Relaxed structures: I-42d CuInS2(101) on P-3m1 La2O3(0001)

3 cells of CuInS2(101) on 8 of La2O3(0001), with [11-1] along [1-100]; the film is strained by +4.2% and +0.3% in the plane and −2.5% along its normal. The learned potential PET-MAD placed the film on the substrate, for up to three pairs of terminations. DFT then relaxed up to 6 Å on each side of the interface, with the rest of the substrate held and the rest of the film rigid, and the same atoms of each slab alone.

The interface (30 Cu, 30 In, 48 La, 72 O and 60 S atoms), relaxed in r2SCAN+rVV10:
240
Lattice="0 6.7967 0 -15.6964 0 0 0 0 56" pbc="T T F"
O -11.774 2.262 7.296
O -7.849 2.262 7.296
O -3.925 2.262 7.296
O -0.001 2.262 7.296
O -13.736 5.66 7.296
O -9.812 5.66 7.296
O -5.888 5.66 7.296
O -1.963 5.66 7.296
La -13.737 1.127 7.925
La -9.813 1.127 7.925
La -5.889 1.127 7.925
La -1.965 1.127 7.925
La -11.775 4.525 7.925
La -7.851 4.525 7.925
La -3.927 4.525 7.925
La -0.003 4.525 7.925
O -15.694 0.007 9.46
O -11.77 0.007 9.46
O -7.846 0.007 9.46
O -3.921 0.007 9.46
O -13.732 3.405 9.46
O -9.808 3.405 9.46
O -5.883 3.405 9.46
O -1.959 3.405 9.46
La -11.775 2.263 10.954
La -7.851 2.263 10.954
La -3.927 2.263 10.954
La -0.003 2.263 10.954
La -13.737 5.662 10.954
La -9.813 5.662 10.954
La -5.889 5.662 10.954
La -1.965 5.662 10.954
O -13.732 1.134 11.627
O -9.808 1.134 11.627
O -5.884 1.134 11.627
O -1.96 1.134 11.627
O -15.694 4.532 11.627
O -11.77 4.532 11.627
O -7.846 4.532 11.627
O -3.922 4.532 11.627
O -11.772 2.266 13.393
O -7.848 2.266 13.393
O -3.924 2.266 13.393
O 0 2.266 13.393
O -13.734 5.664 13.393
O -9.81 5.664 13.393
O -5.886 5.664 13.393
O -1.962 5.664 13.393
La -13.734 1.133 14.051
La -9.81 1.133 14.051
La -5.886 1.133 14.051
La -1.962 1.133 14.051
La -11.772 4.531 14.051
La -7.848 4.531 14.051
La -3.924 4.531 14.051
La 0 4.531 14.051
O -11.772 0 15.542
O -7.848 0 15.542
O -3.924 0 15.542
O 0 0 15.542
O -13.734 3.398 15.542
O -9.81 3.398 15.542
O -5.886 3.398 15.542
O -1.962 3.398 15.542
La -11.772 2.266 17.032
La -7.848 2.266 17.032
La -3.924 2.266 17.032
La 0 2.266 17.032
La -13.734 5.664 17.032
La -9.81 5.664 17.032
La -5.886 5.664 17.032
La -1.962 5.664 17.032
O -13.734 1.133 17.69
O -9.81 1.133 17.69
O -5.886 1.133 17.69
O -1.962 1.133 17.69
O -11.772 4.531 17.69
O -7.848 4.531 17.69
O -3.924 4.531 17.69
O 0 4.531 17.69
O -9.825 5.733 19.431
O -5.822 5.696 19.417
O -11.747 2.183 19.515
O -7.848 2.223 19.529
O -1.948 5.623 19.482
O -15.614 2.285 19.578
O -4.046 2.3 19.553
O -13.783 5.697 19.636
La -7.811 4.57 20.103
La -3.934 4.574 20.139
La -13.689 1.147 20.242
La -9.749 1.124 20.164
La -5.94 1.061 20.192
La -2.037 1.153 20.154
La -11.712 4.527 20.156
La -0.052 4.518 20.185
O -7.896 6.508 21.483
O -2.21 3.209 21.71
O -3.734 6.698 21.675
O -12.976 3.416 21.841
O -9.501 3.846 21.765
O -0.617 0.379 21.88
O -6.082 3.926 21.887
O -11.774 6.443 21.853
O -15.584 4.403 22.618
O -6.031 1.302 22.678
La -9.626 5.881 22.917
O -9.653 1.394 23.003
La -4.009 2.42 23.048
La -1.986 5.665 23.143
La -13.605 5.377 23.245
La -5.801 5.825 23.247
O -13.931 0.947 23.274
La -0.2 2.147 23.335
La -7.811 2.653 23.272
La -11.915 2.038 23.381
O -3.905 4.588 23.717
O -2.346 1.089 24.389
O -7.844 5.024 24.385
O -12.9 3.68 24.727
S -5.612 1.842 25.594
S -0.378 4.382 25.618
S -10.879 6.513 25.564
In -3.326 0.936 26.24
In -8.723 5.336 26.266
In -13.943 3.326 26.449
S -14.533 0.937 26.747
S -9.302 2.985 26.73
S -4.06 5.449 26.831
In -7.129 2.029 27.515
In -1.947 4.389 27.506
In -12.406 6.657 27.49
S -2.321 2.03 28.212
S -7.604 6.463 28.174
S -12.763 4.34 28.332
Cu -0.261 0.973 28.569
Cu -10.712 3.211 28.571
Cu -5.517 5.492 28.605
S -11.153 1.051 29.275
S -5.921 3.298 29.272
S -0.69 5.602 29.284
Cu -3.986 2.141 29.845
Cu -9.227 6.674 29.844
Cu -14.507 4.412 29.885
S -14.992 2.2 30.297
S -9.754 4.46 30.289
S -4.534 6.734 30.3
In -12.909 1.058 31.06
In -7.676 3.324 31.06
In -2.444 5.589 31.06
S -8.291 0.983 31.656
S -3.059 3.248 31.656
S -13.524 5.514 31.656
In -0.861 2.188 32.234
In -11.325 4.454 32.234
In -6.093 6.72 32.234
S -11.794 2.128 33.01
S -6.561 4.393 33.01
S -1.329 6.659 33.01
Cu -9.768 1.055 33.444
Cu -4.536 3.321 33.444
Cu -15 5.587 33.444
S -4.91 1.127 34.066
S -15.374 3.392 34.066
S -10.142 5.658 34.066
Cu -13.452 2.22 34.643
Cu -8.22 4.485 34.643
Cu -2.988 6.751 34.643
S -13.955 0.01 35.108
S -8.723 2.276 35.108
S -3.491 4.541 35.108
In -6.646 1.093 35.865
In -1.414 3.359 35.865
In -11.879 5.624 35.865
S -2.029 1.018 36.461
S -12.493 3.283 36.461
S -7.261 5.549 36.461
In -10.295 2.224 37.04
In -5.063 4.489 37.04
In -15.527 6.755 37.04
S -5.531 2.163 37.815
S -0.299 4.428 37.815
S -10.764 6.694 37.815
Cu -3.506 1.091 38.25
Cu -13.97 3.356 38.25
Cu -8.738 5.622 38.25
S -14.344 1.162 38.872
S -9.111 3.427 38.872
S -3.879 5.693 38.872
Cu -7.19 2.255 39.449
Cu -1.958 4.521 39.449
Cu -12.422 6.786 39.449
S -7.693 0.045 39.914
S -2.461 2.311 39.914
S -12.925 4.577 39.914
In -0.384 1.129 40.671
In -10.848 3.394 40.671
In -5.616 5.66 40.671
S -11.463 1.053 41.267
S -6.231 3.319 41.267
S -0.999 5.584 41.267
In -4.033 2.259 41.846
In -14.497 4.525 41.846
In -9.265 6.79 41.846
S -14.966 2.198 42.621
S -9.733 4.464 42.621
S -4.501 6.729 42.621
Cu -12.94 1.126 43.055
Cu -7.708 3.392 43.055
Cu -2.476 5.657 43.055
S -8.081 1.197 43.677
S -2.849 3.463 43.677
S -13.313 5.728 43.677
Cu -6.156 0.055 44.272
Cu -0.924 2.321 44.272
Cu -11.388 4.587 44.272
S -1.467 0.117 44.703
S -11.931 2.383 44.703
S -6.699 4.649 44.703
In -9.847 1.248 45.446
In -4.615 3.514 45.446
In -15.079 5.779 45.446
S -5.15 1.156 46.044
S -15.615 3.421 46.044
S -10.383 5.687 46.044
In -2.929 0.155 46.762
In -13.393 2.421 46.762
In -8.161 4.687 46.762
S -8.565 2.25 47.356
S -3.333 4.516 47.356
S -13.798 6.781 47.356
Cu -6.784 0.7 47.482
Cu -1.552 2.965 47.482
Cu -12.016 5.231 47.482
Cu -0.039 0.513 48.127
Cu -10.503 2.779 48.127
Cu -5.271 5.044 48.127
S -1.962 1.198 48.742
S -12.426 3.463 48.742
S -7.194 5.729 48.742

The strained slab of I-42d CuInS2(101) alone (30 Cu, 30 In and 60 S atoms), relaxed in r2SCAN+rVV10:
120
Lattice="0 6.7967 0 -15.6964 0 0 0 0 38.4" pbc="T T F"
S -5.518 2.212 7.606
S -0.287 4.478 7.605
S -10.751 6.743 7.606
S -14.553 0.909 8.795
S -9.321 3.175 8.795
S -4.089 5.441 8.795
In -3.899 1.048 8.894
In -14.364 3.314 8.895
In -9.131 5.58 8.894
In -7.135 2.244 9.416
In -1.903 4.51 9.416
In -12.367 6.775 9.416
S -2.24 2.148 10.306
S -12.705 4.413 10.306
S -7.473 6.679 10.306
Cu -0.206 1.026 10.656
Cu -10.67 3.292 10.657
Cu -5.438 5.557 10.656
S -11.162 1.116 11.321
S -5.929 3.381 11.321
S -0.697 5.647 11.321
Cu -3.997 2.231 11.853
Cu -14.461 4.497 11.853
Cu -9.229 6.762 11.853
S -4.493 0.016 12.365
S -14.958 2.281 12.365
S -9.725 4.547 12.365
In -12.888 1.115 13.113
In -7.656 3.381 13.113
In -2.424 5.646 13.113
S -8.271 1.04 13.709
S -3.038 3.305 13.709
S -13.503 5.571 13.709
In -0.84 2.245 14.287
In -11.304 4.511 14.287
In -6.072 6.777 14.287
S -11.773 2.185 15.063
S -6.541 4.45 15.063
S -1.309 6.716 15.063
Cu -9.747 1.112 15.497
Cu -4.515 3.378 15.497
Cu -14.98 5.644 15.497
S -4.889 1.183 16.119
S -15.353 3.449 16.119
S -10.121 5.715 16.119
Cu -2.967 0.011 16.696
Cu -13.431 2.277 16.696
Cu -8.199 4.542 16.696
S -13.935 0.067 17.161
S -8.703 2.333 17.161
S -3.47 4.598 17.161
In -6.626 1.15 17.918
In -1.393 3.416 17.918
In -11.858 5.681 17.918
S -2.008 1.075 18.514
S -12.473 3.34 18.514
S -7.24 5.606 18.514
In -15.506 0.015 19.093
In -10.274 2.281 19.093
In -5.042 4.546 19.093
S -5.511 2.22 19.868
S -0.279 4.486 19.868
S -10.743 6.751 19.868
Cu -3.485 1.148 20.303
Cu -13.949 3.413 20.303
Cu -8.717 5.679 20.303
S -14.323 1.219 20.925
S -9.091 3.484 20.925
S -3.858 5.75 20.925
Cu -12.401 0.046 21.501
Cu -7.169 2.312 21.501
Cu -1.937 4.578 21.501
S -7.672 0.102 21.967
S -2.44 2.368 21.967
S -12.905 4.634 21.967
In -0.363 1.185 22.724
In -10.828 3.451 22.724
In -5.596 5.717 22.724
S -11.442 1.11 23.32
S -6.21 3.376 23.32
S -0.978 5.641 23.32
In -9.244 0.051 23.898
In -4.012 2.316 23.898
In -14.476 4.582 23.898
S -14.945 2.255 24.674
S -9.713 4.521 24.674
S -4.481 6.786 24.674
Cu -12.919 1.183 25.108
Cu -7.687 3.449 25.108
Cu -2.455 5.714 25.108
S -8.06 1.254 25.73
S -2.828 3.52 25.73
S -13.293 5.785 25.73
Cu -6.135 0.112 26.325
Cu -0.903 2.378 26.325
Cu -11.367 4.644 26.325
S -1.446 0.174 26.756
S -11.91 2.44 26.756
S -6.678 4.705 26.756
In -9.826 1.305 27.499
In -4.594 3.571 27.499
In -15.059 5.836 27.499
S -5.13 1.212 28.097
S -15.594 3.478 28.097
S -10.362 5.744 28.097
In -2.908 0.212 28.815
In -13.372 2.478 28.815
In -8.14 4.744 28.815
S -13.777 0.042 29.409
S -8.545 2.307 29.409
S -3.312 4.573 29.409
Cu -6.763 0.757 29.535
Cu -1.531 3.022 29.535
Cu -11.995 5.288 29.535
Cu -0.018 0.57 30.18
Cu -10.482 2.836 30.18
Cu -5.25 5.101 30.18
S -1.941 1.255 30.795
S -12.406 3.52 30.795
S -7.173 5.786 30.795

The interface (30 Cu, 30 In, 48 La, 72 O and 60 S atoms), relaxed in r2SCAN+rVV10:
240
Lattice="0 6.7967 0 -15.6964 0 0 0 0 56" pbc="T T F"
O -11.774 2.262 7.258
O -7.849 2.262 7.258
O -3.925 2.262 7.258
O -0.001 2.262 7.258
O -13.736 5.66 7.258
O -9.812 5.66 7.258
O -5.888 5.66 7.258
O -1.963 5.66 7.258
La -13.737 1.127 7.886
La -9.813 1.127 7.886
La -5.889 1.127 7.886
La -1.965 1.127 7.886
La -11.775 4.525 7.886
La -7.851 4.525 7.886
La -3.927 4.525 7.886
La -0.003 4.525 7.886
O -15.694 0.007 9.421
O -11.77 0.007 9.421
O -7.846 0.007 9.421
O -3.921 0.007 9.421
O -13.732 3.405 9.421
O -9.808 3.405 9.421
O -5.883 3.405 9.421
O -1.959 3.405 9.421
La -11.775 2.263 10.915
La -7.851 2.263 10.915
La -3.927 2.263 10.915
La -0.003 2.263 10.915
La -13.737 5.662 10.915
La -9.813 5.662 10.915
La -5.889 5.662 10.915
La -1.965 5.662 10.915
O -13.732 1.134 11.589
O -9.808 1.134 11.589
O -5.884 1.134 11.589
O -1.96 1.134 11.589
O -15.694 4.532 11.589
O -11.77 4.532 11.589
O -7.846 4.532 11.589
O -3.922 4.532 11.589
O -11.772 2.266 13.354
O -7.848 2.266 13.354
O -3.924 2.266 13.354
O 0 2.266 13.354
O -13.734 5.664 13.354
O -9.81 5.664 13.354
O -5.886 5.664 13.354
O -1.962 5.664 13.354
La -13.734 1.133 14.013
La -9.81 1.133 14.013
La -5.886 1.133 14.013
La -1.962 1.133 14.013
La -11.772 4.531 14.013
La -7.848 4.531 14.013
La -3.924 4.531 14.013
La 0 4.531 14.013
O -11.772 0 15.503
O -7.848 0 15.503
O -3.924 0 15.503
O 0 0 15.503
O -13.734 3.398 15.503
O -9.81 3.398 15.503
O -5.886 3.398 15.503
O -1.962 3.398 15.503
La -11.772 2.266 16.994
La -7.848 2.266 16.994
La -3.924 2.266 16.994
La 0 2.266 16.994
La -13.734 5.664 16.994
La -9.81 5.664 16.994
La -5.886 5.664 16.994
La -1.962 5.664 16.994
O -13.734 1.133 17.652
O -9.81 1.133 17.652
O -5.886 1.133 17.652
O -1.962 1.133 17.652
O -11.772 4.531 17.652
O -7.848 4.531 17.652
O -3.924 4.531 17.652
O 0 4.531 17.652
O -7.904 2.261 19.394
O -3.909 2.334 19.444
O -9.766 5.65 19.404
O -13.758 5.725 19.423
O -15.65 2.2 19.489
O -11.772 2.251 19.521
O -5.865 5.639 19.485
O -2.009 5.647 19.469
La -9.806 1.082 20.113
La -1.989 1.124 20.088
La -5.922 1.169 20.082
La -15.688 4.502 20.096
La -7.837 4.497 20.095
La -11.784 4.583 20.091
La -13.674 1.118 20.168
La -3.939 4.544 20.151
O -11.579 6.601 21.465
O -7.741 0.008 21.63
O -4.007 0.365 21.598
O -6.148 3.212 21.575
O -13.807 3.767 21.616
O -1.669 3.244 21.674
O -9.83 3.465 21.709
O -0.281 6.574 21.773
O -13.645 1.164 22.834
O -3.909 4.561 22.774
La -4.009 2.241 23.041
La -0.066 2.158 23.06
La -11.668 2.372 23.124
La -13.755 5.614 23.134
La -9.863 5.652 23.073
La -5.881 5.821 23.08
La -7.845 2.285 23.18
La -1.874 5.57 23.185
O -9.841 1.075 23.543
O -11.829 4.596 23.768
O -7.705 4.633 23.84
O -2.046 1.051 23.944
O -5.91 1.228 23.87
O -15.667 4.361 24.121
Cu -3.031 0.55 25.542
Cu -14.702 3.568 25.589
Cu -8.152 5.12 25.668
S -14.651 1.291 25.791
S -9.601 3.367 25.796
S -4.204 5.523 25.767
Cu -13.128 0.142 26.927
S -7.904 0.106 26.907
S -2.733 2.305 26.945
Cu -7.907 2.431 26.867
Cu -2.538 4.555 26.875
S -13.282 4.7 26.911
In -0.583 1.175 27.606
In -11.177 3.485 27.624
In -5.796 5.72 27.621
S -11.722 1.139 28.315
S -6.49 3.386 28.288
S -1.247 5.65 28.296
In -9.524 0.028 28.832
In -4.321 2.275 28.874
In -14.789 4.535 28.893
S -15.278 2.228 29.644
S -10.059 4.524 29.611
S -4.794 6.766 29.648
Cu -8.028 3.467 30.035
Cu -2.766 5.721 30.049
Cu -13.244 1.191 30.053
S -8.387 1.265 30.683
S -3.155 3.531 30.683
S -13.62 5.796 30.683
Cu -6.466 0.093 31.259
Cu -1.234 2.359 31.259
Cu -11.698 4.624 31.259
S -1.737 0.149 31.724
S -12.201 2.415 31.724
S -6.969 4.68 31.724
In -10.124 1.232 32.482
In -4.892 3.498 32.482
In -15.357 5.763 32.482
S -5.507 1.157 33.078
S -0.275 3.422 33.078
S -10.739 5.688 33.078
In -3.309 0.097 33.656
In -13.773 2.363 33.656
In -8.541 4.628 33.656
S -14.242 0.036 34.432
S -9.009 2.302 34.432
S -3.777 4.567 34.432
Cu -6.984 1.23 34.866
Cu -1.752 3.495 34.866
Cu -12.216 5.761 34.866
S -2.125 1.301 35.488
S -12.589 3.566 35.488
S -7.357 5.832 35.488
Cu -0.204 0.128 36.065
Cu -10.668 2.394 36.065
Cu -5.436 4.66 36.065
S -11.171 0.184 36.53
S -5.939 2.45 36.53
S -0.707 4.716 36.53
In -3.862 1.267 37.287
In -14.326 3.533 37.287
In -9.094 5.798 37.287
S -14.941 1.192 37.883
S -9.709 3.458 37.883
S -4.477 5.723 37.883
In -12.743 0.132 38.462
In -7.511 2.398 38.462
In -2.279 4.664 38.462
S -7.979 0.071 39.237
S -2.747 2.337 39.237
S -13.211 4.603 39.237
Cu -0.722 1.265 39.672
Cu -11.186 3.531 39.672
Cu -5.954 5.796 39.672
S -11.559 1.336 40.294
S -6.327 3.602 40.294
S -1.095 5.867 40.294
Cu -9.638 0.164 40.87
Cu -4.406 2.429 40.87
Cu -14.87 4.695 40.87
S -4.909 0.22 41.336
S -15.373 2.485 41.336
S -10.141 4.751 41.336
In -13.296 1.303 42.093
In -8.064 3.568 42.093
In -2.832 5.834 42.093
S -8.679 1.227 42.689
S -3.447 3.493 42.689
S -13.911 5.758 42.689
In -6.481 0.168 43.267
In -1.248 2.433 43.267
In -11.713 4.699 43.267
S -1.716 0.119 44.033
S -12.18 2.384 44.033
S -6.948 4.65 44.033
Cu -10.156 1.313 44.513
Cu -4.923 3.579 44.513
Cu -15.388 5.844 44.513
S -5.324 1.382 45.094
S -0.091 3.648 45.094
S -10.556 5.914 45.094
Cu -3.346 0.323 45.695
Cu -13.81 2.588 45.695
Cu -8.578 4.854 45.695
S -14.269 0.336 46.091
S -9.037 2.602 46.091
S -3.805 4.868 46.091
In -7.022 1.303 46.973
In -1.79 3.568 46.973
In -12.255 5.834 46.973
In -10.97 2.196 47.522
In -5.738 4.461 47.522
In -0.505 6.727 47.522
S -2.49 1.304 47.592
S -12.955 3.57 47.592
S -7.722 5.836 47.592
S -11.152 0.2 48.798
S -5.92 2.466 48.798
S -0.688 4.732 48.798

The strained slab of I-42d CuInS2(101) alone (30 Cu, 30 In and 60 S atoms), relaxed in r2SCAN+rVV10:
120
Lattice="0 6.7967 0 -15.6964 0 0 0 0 38.4" pbc="T T F"
S -14.81 1.069 7.598
S -9.577 3.334 7.598
S -4.346 5.599 7.598
Cu -3.525 0.676 8.177
Cu -13.989 2.942 8.178
Cu -8.757 5.208 8.177
Cu -13.16 0.319 8.856
Cu -7.928 2.582 8.856
Cu -2.696 4.849 8.855
S -7.89 0.209 8.963
S -2.658 2.474 8.963
S -13.122 4.74 8.963
In -0.554 1.188 9.572
In -11.018 3.454 9.572
In -5.786 5.719 9.572
S -11.701 1.139 10.298
S -6.469 3.404 10.298
S -1.237 5.669 10.298
In -9.529 0.005 10.866
In -4.297 2.271 10.866
In -14.761 4.536 10.866
S -15.27 2.232 11.636
S -10.038 4.498 11.636
S -4.806 6.763 11.636
Cu -13.235 1.195 12.043
Cu -8.003 3.46 12.043
Cu -2.771 5.726 12.043
S -8.381 1.267 12.682
S -3.149 3.532 12.682
S -13.613 5.798 12.682
Cu -6.46 0.094 13.258
Cu -1.227 2.36 13.258
Cu -11.692 4.625 13.258
S -1.73 0.15 13.724
S -12.195 2.416 13.724
S -6.963 4.682 13.724
In -10.118 1.233 14.481
In -4.886 3.499 14.481
In -15.35 5.764 14.481
S -5.5 1.158 15.077
S -0.268 3.424 15.077
S -10.733 5.689 15.077
In -3.302 0.098 15.655
In -13.767 2.364 15.655
In -8.534 4.63 15.655
S -14.235 0.037 16.431
S -9.003 2.303 16.431
S -3.771 4.569 16.431
Cu -6.977 1.231 16.865
Cu -1.745 3.496 16.865
Cu -12.21 5.762 16.865
S -2.119 1.302 17.487
S -12.583 3.567 17.487
S -7.351 5.833 17.487
Cu -0.197 0.13 18.064
Cu -10.662 2.395 18.064
Cu -5.429 4.661 18.064
S -11.165 0.186 18.529
S -5.933 2.451 18.529
S -0.7 4.717 18.529
In -3.856 1.269 19.287
In -14.32 3.534 19.287
In -9.088 5.8 19.287
S -14.935 1.193 19.882
S -9.703 3.459 19.882
S -4.47 5.724 19.882
In -12.736 0.134 20.461
In -7.504 2.399 20.461
In -2.272 4.665 20.461
S -7.973 0.073 21.237
S -2.741 2.338 21.237
S -13.205 4.604 21.237
Cu -0.715 1.266 21.671
Cu -11.179 3.532 21.671
Cu -5.947 5.797 21.671
S -11.553 1.337 22.293
S -6.321 3.603 22.293
S -1.089 5.868 22.293
Cu -9.631 0.165 22.87
Cu -4.399 2.43 22.87
Cu -14.864 4.696 22.87
S -4.902 0.221 23.335
S -15.367 2.486 23.335
S -10.134 4.752 23.335
In -13.29 1.304 24.092
In -8.058 3.57 24.092
In -2.825 5.835 24.092
S -8.672 1.229 24.688
S -3.44 3.494 24.688
S -13.905 5.76 24.688
In -6.474 0.169 25.267
In -1.242 2.434 25.267
In -11.706 4.7 25.267
S -1.709 0.12 26.032
S -12.173 2.386 26.032
S -6.941 4.651 26.032
Cu -10.149 1.314 26.512
Cu -4.917 3.58 26.512
Cu -15.381 5.845 26.512
S -5.317 1.384 27.093
S -0.085 3.649 27.093
S -10.549 5.915 27.093
Cu -3.339 0.324 27.695
Cu -13.803 2.59 27.695
Cu -8.571 4.855 27.695
S -14.262 0.338 28.09
S -9.03 2.603 28.09
S -3.798 4.869 28.09
In -7.016 1.304 28.972
In -1.784 3.569 28.972
In -12.248 5.835 28.972
In -10.963 2.197 29.521
In -5.731 4.462 29.521
In -0.499 6.728 29.521
S -2.484 1.306 29.591
S -12.948 3.571 29.591
S -7.716 5.837 29.591
S -11.145 0.202 30.798
S -5.913 2.467 30.798
S -0.681 4.733 30.798
